Relaxed structures from a DFT study of NH3 adsorbed on chlorinated rutile TiO2(110), with 2.6 terminal Cl and 2.6 bridging Cl per nm²

They can include metastable forms and reference structures, such as a clean host or a free molecule. Learned potentials proposed many of the starting structures, and made any amorphous part.

A slab (Cl6H15NO75Ti36), relaxed in r2SCAN+rVV10 with the first 54 atoms held:
133
Lattice="10.9719 0 0 3.3121 10.4601 0 0 0 28" pbc="T T F"
H 0.694 0.504 5
H 3.074 2.247 5
H 5.455 3.991 5
H 7.835 5.734 5
H 10.216 7.477 5
H 12.597 9.221 5
H 6.2 1.511 5.433
O 2.484 1.582 5.391
O 4.865 3.325 5.391
H 8.581 3.255 5.433
H 10.962 4.998 5.433
O 7.245 5.068 5.391
H 2.371 6.741 5.433
O 9.626 6.812 5.391
H 4.751 8.485 5.433
O 12.007 8.555 5.391
H 7.132 10.228 5.433
O 3.415 10.299 5.391
O 6.676 0.872 6.001
O 9.057 2.615 6.001
O 11.438 4.358 6.001
O 2.846 6.102 6.001
O 5.227 7.845 6.001
O 7.608 9.588 6.001
Ti 0 0 7.27
Ti 5.486 0 7.27
O 9.032 0.152 7.27
O 4.321 1.591 7.27
Ti 2.381 1.743 7.27
Ti 7.867 1.743 7.27
O 11.413 1.895 7.27
O 6.701 3.335 7.27
Ti 4.761 3.487 7.27
Ti 10.247 3.487 7.27
O 2.821 3.639 7.27
O 9.082 5.078 7.27
Ti 1.656 5.23 7.27
Ti 7.142 5.23 7.27
O 5.202 5.382 7.27
O 11.463 6.821 7.27
Ti 4.037 6.973 7.27
Ti 9.523 6.973 7.27
O 7.583 7.125 7.27
O 2.871 8.565 7.27
Ti 6.417 8.717 7.27
Ti 11.903 8.717 7.27
O 9.963 8.869 7.27
O 5.252 10.308 7.27
O 6.676 0.872 8.538
O 9.057 2.615 8.538
O 11.438 4.358 8.538
O 2.846 6.102 8.538
O 5.227 7.845 8.538
O 7.608 9.588 8.538
O 2.421 1.745 9.295
O 4.765 3.456 9.294
O 7.165 5.217 9.274
O 9.557 6.976 9.294
O 11.902 8.697 9.282
O 3.338 10.455 9.267
Ti 5.908 4.306 10.448
Ti 8.376 6.122 10.45
Ti 13.091 9.555 10.39
O 8.627 0.712 10.527
Ti 1.285 0.917 10.466
O 10.999 2.453 10.531
Ti 9.075 2.615 10.544
O 7.138 2.75 10.546
O 2.417 4.202 10.538
O 9.505 4.489 10.542
O 4.801 5.945 10.522
Ti 2.86 6.09 10.547
O 11.895 6.245 10.541
O 7.183 7.689 10.528
O 3.301 7.989 10.53
Ti 7.614 9.584 10.524
O 5.689 9.731 10.538
Ti 6.695 0.852 10.569
O 4.766 1.008 10.573
Ti 11.462 4.349 10.59
Ti 5.237 7.831 10.642
O 9.565 9.438 10.552
Ti 3.596 2.615 10.734
Ti 10.707 7.807 10.666
O 2.38 1.721 11.84
O 4.8 3.499 11.837
O 7.162 5.217 11.767
O 9.525 6.958 11.831
O 11.937 8.723 11.823
O 3.31 10.454 11.757
O 11.465 4.358 12.501
O 2.859 6.089 12.496
O 5.236 7.835 12.538
O 7.613 9.567 12.508
O 6.72 0.87 12.586
O 9.065 2.587 12.566
Ti 7.149 5.222 13.53
Ti 3.337 10.445 13.515
Ti 7.89 1.763 13.688
Ti 11.879 8.739 13.749
O 11.415 1.865 13.816
Ti 10.408 3.567 13.85
O 9.073 5.061 13.814
O 5.253 5.392 13.799
O 11.457 6.843 13.849
Ti 3.935 6.908 13.784
O 7.568 7.079 13.813
O 2.91 8.593 13.818
Ti 6.482 8.728 13.814
O 9.99 8.857 13.843
O 5.227 10.277 13.806
O 9.078 0.154 13.878
O 4.344 1.599 13.875
O 6.746 3.34 13.851
O 2.855 3.602 13.873
Ti 8.681 10.405 13.875
Ti 2.374 1.719 14.029
Ti 4.779 3.514 14.032
Ti 1.697 5.227 13.958
Ti 9.534 6.928 13.968
O 11.474 4.368 15.03
O 2.848 6.135 15.018
O 7.589 9.557 14.996
Cl 6.676 0.781 15.666
Cl 9.117 2.646 15.651
Cl 5.237 7.823 15.666
N 12.102 8.623 15.938
Cl 2.245 1.589 16.24
Cl 4.884 3.686 16.241
Cl 9.395 6.902 16.231
H 12.798 7.911 16.153
H 11.226 8.335 16.376
H 12.39 9.501 16.359

A slab (Cl6H15NO75Ti36), relaxed in r2SCAN+rVV10 with the first 54 atoms held:
133
Lattice="10.9719 0 0 3.3121 10.4601 0 0 0 28" pbc="T T F"
H 0.694 0.504 5
H 3.074 2.247 5
H 5.455 3.991 5
H 7.835 5.734 5
H 10.216 7.477 5
H 12.597 9.221 5
H 6.2 1.511 5.433
O 2.484 1.582 5.391
O 4.865 3.325 5.391
H 8.581 3.255 5.433
H 10.962 4.998 5.433
O 7.245 5.068 5.391
H 2.371 6.741 5.433
O 9.626 6.812 5.391
H 4.751 8.485 5.433
O 12.007 8.555 5.391
H 7.132 10.228 5.433
O 3.415 10.299 5.391
O 6.676 0.872 6.001
O 9.057 2.615 6.001
O 11.438 4.358 6.001
O 2.846 6.102 6.001
O 5.227 7.845 6.001
O 7.608 9.588 6.001
Ti 0 0 7.27
Ti 5.486 0 7.27
O 9.032 0.152 7.27
O 4.321 1.591 7.27
Ti 2.381 1.743 7.27
Ti 7.867 1.743 7.27
O 11.413 1.895 7.27
O 6.701 3.335 7.27
Ti 4.761 3.487 7.27
Ti 10.247 3.487 7.27
O 2.821 3.639 7.27
O 9.082 5.078 7.27
Ti 1.656 5.23 7.27
Ti 7.142 5.23 7.27
O 5.202 5.382 7.27
O 11.463 6.821 7.27
Ti 4.037 6.973 7.27
Ti 9.523 6.973 7.27
O 7.583 7.125 7.27
O 2.871 8.565 7.27
Ti 6.417 8.717 7.27
Ti 11.903 8.717 7.27
O 9.963 8.869 7.27
O 5.252 10.308 7.27
O 6.676 0.872 8.538
O 9.057 2.615 8.538
O 11.438 4.358 8.538
O 2.846 6.102 8.538
O 5.227 7.845 8.538
O 7.608 9.588 8.538
O 2.421 1.745 9.295
O 4.765 3.456 9.294
O 7.165 5.217 9.274
O 9.557 6.976 9.294
O 11.902 8.697 9.282
O 3.338 10.455 9.267
Ti 5.908 4.306 10.448
Ti 8.376 6.122 10.45
Ti 13.091 9.555 10.39
O 8.627 0.712 10.527
Ti 1.285 0.916 10.466
O 10.999 2.453 10.531
Ti 9.075 2.614 10.544
O 7.138 2.75 10.546
O 2.417 4.202 10.538
O 9.505 4.489 10.542
O 4.801 5.945 10.522
Ti 2.861 6.09 10.547
O 11.895 6.245 10.541
O 7.183 7.689 10.528
O 3.301 7.989 10.53
Ti 7.614 9.584 10.524
O 5.689 9.731 10.538
Ti 6.695 0.853 10.569
O 4.766 1.008 10.573
Ti 11.462 4.349 10.589
Ti 5.238 7.831 10.642
O 9.565 9.438 10.551
Ti 3.596 2.615 10.734
Ti 10.706 7.807 10.666
O 2.38 1.721 11.84
O 4.8 3.5 11.837
O 7.162 5.217 11.767
O 9.525 6.958 11.831
O 11.937 8.723 11.823
O 3.31 10.454 11.757
O 11.466 4.357 12.5
O 2.859 6.089 12.496
O 5.237 7.834 12.538
O 7.614 9.567 12.508
O 6.72 0.87 12.585
O 9.066 2.587 12.566
Ti 7.149 5.223 13.53
Ti 3.337 10.445 13.515
Ti 7.89 1.762 13.688
Ti 11.88 8.738 13.749
O 11.415 1.865 13.816
Ti 10.408 3.567 13.85
O 9.074 5.061 13.814
O 5.253 5.392 13.799
O 11.458 6.843 13.85
Ti 3.936 6.907 13.784
O 7.569 7.079 13.814
O 2.91 8.593 13.818
Ti 6.481 8.729 13.813
O 9.99 8.857 13.844
O 5.228 10.276 13.806
O 9.078 0.154 13.879
O 4.345 1.599 13.875
O 6.746 3.34 13.85
O 2.856 3.602 13.872
Ti 8.682 10.403 13.875
Ti 2.374 1.72 14.028
Ti 4.78 3.513 14.032
Ti 1.697 5.227 13.957
Ti 9.533 6.927 13.969
O 11.474 4.368 15.03
O 2.849 6.135 15.018
O 7.589 9.557 14.996
Cl 6.676 0.782 15.665
Cl 9.117 2.647 15.651
Cl 5.237 7.823 15.665
N 12.103 8.624 15.939
Cl 2.246 1.589 16.239
Cl 4.884 3.686 16.241
Cl 9.395 6.901 16.231
H 12.8 7.913 16.154
H 11.228 8.336 16.378
H 12.391 9.502 16.36

A slab (Cl6H15NO75Ti36), relaxed in r2SCAN+rVV10 with the first 54 atoms held:
133
Lattice="10.9719 0 0 3.3121 10.4601 0 0 0 28" pbc="T T F"
H 0.694 0.504 5
H 3.074 2.247 5
H 5.455 3.991 5
H 7.835 5.734 5
H 10.216 7.477 5
H 12.597 9.221 5
H 6.2 1.511 5.433
O 2.484 1.582 5.391
O 4.865 3.325 5.391
H 8.581 3.255 5.433
H 10.962 4.998 5.433
O 7.245 5.068 5.391
H 2.371 6.741 5.433
O 9.626 6.812 5.391
H 4.751 8.485 5.433
O 12.007 8.555 5.391
H 7.132 10.228 5.433
O 3.415 10.299 5.391
O 6.676 0.872 6.001
O 9.057 2.615 6.001
O 11.438 4.358 6.001
O 2.846 6.102 6.001
O 5.227 7.845 6.001
O 7.608 9.588 6.001
Ti 0 0 7.27
Ti 5.486 0 7.27
O 9.032 0.152 7.27
O 4.321 1.591 7.27
Ti 2.381 1.743 7.27
Ti 7.867 1.743 7.27
O 11.413 1.895 7.27
O 6.701 3.335 7.27
Ti 4.761 3.487 7.27
Ti 10.247 3.487 7.27
O 2.821 3.639 7.27
O 9.082 5.078 7.27
Ti 1.656 5.23 7.27
Ti 7.142 5.23 7.27
O 5.202 5.382 7.27
O 11.463 6.821 7.27
Ti 4.037 6.973 7.27
Ti 9.523 6.973 7.27
O 7.583 7.125 7.27
O 2.871 8.565 7.27
Ti 6.417 8.717 7.27
Ti 11.903 8.717 7.27
O 9.963 8.869 7.27
O 5.252 10.308 7.27
O 6.676 0.872 8.538
O 9.057 2.615 8.538
O 11.438 4.358 8.538
O 2.846 6.102 8.538
O 5.227 7.845 8.538
O 7.608 9.588 8.538
O 0.035 0.006 9.26
O 2.42 1.747 9.293
O 4.779 3.469 9.308
O 7.163 5.221 9.296
O 9.527 6.956 9.291
O 11.902 8.698 9.264
Ti 13.115 9.577 10.348
O 8.631 0.71 10.519
Ti 1.307 0.93 10.498
O 11 2.452 10.536
Ti 9.077 2.611 10.547
O 7.139 2.749 10.55
O 2.42 4.206 10.539
Ti 5.94 4.331 10.494
O 9.507 4.487 10.549
O 4.799 5.95 10.535
O 11.894 6.248 10.527
O 7.179 7.691 10.544
Ti 10.646 7.766 10.53
O 3.299 7.995 10.52
O 9.564 9.436 10.538
Ti 7.614 9.581 10.52
O 5.686 9.732 10.537
Ti 6.691 0.857 10.567
O 4.766 1.01 10.566
Ti 11.46 4.35 10.583
Ti 2.859 6.096 10.552
Ti 8.314 6.073 10.587
Ti 5.235 7.833 10.649
Ti 3.616 2.634 10.695
O 2.389 1.723 11.83
O 7.167 5.214 11.83
O 9.545 6.968 11.829
O 11.936 8.73 11.768
O 14.272 10.438 11.762
O 4.791 3.495 11.854
O 11.464 4.368 12.493
O 2.86 6.108 12.496
O 5.227 7.835 12.548
O 7.607 9.573 12.501
O 6.716 0.88 12.572
O 9.057 2.597 12.568
Ti 11.898 8.745 13.541
Ti 3.32 10.457 13.529
Ti 7.877 1.765 13.686
O 11.4 1.864 13.786
O 2.83 3.59 13.835
Ti 10.393 3.598 13.836
O 9.112 5.096 13.841
Ti 7.14 5.247 13.757
O 5.242 5.392 13.822
Ti 3.925 6.91 13.81
O 11.502 6.875 13.822
O 7.598 7.111 13.844
Ti 6.48 8.743 13.795
O 10.002 8.884 13.777
O 5.211 10.271 13.787
O 9.056 0.139 13.87
O 4.327 1.587 13.855
O 6.726 3.32 13.867
Ti 9.583 6.977 13.946
O 2.858 8.59 13.869
Ti 8.691 10.399 13.878
Ti 2.352 1.716 14.014
Ti 4.753 3.482 13.971
Ti 1.699 5.228 13.957
O 11.474 4.372 15.024
O 2.872 6.092 15.02
O 7.586 9.566 14.99
Cl 9.156 2.603 15.65
Cl 6.686 0.766 15.655
Cl 5.206 7.883 15.675
N 7.205 5.232 15.939
Cl 2.179 1.553 16.218
Cl 4.71 3.573 16.217
Cl 9.704 7.143 16.215
H 7.214 4.284 16.302
H 6.386 5.693 16.325
H 8.033 5.719 16.284
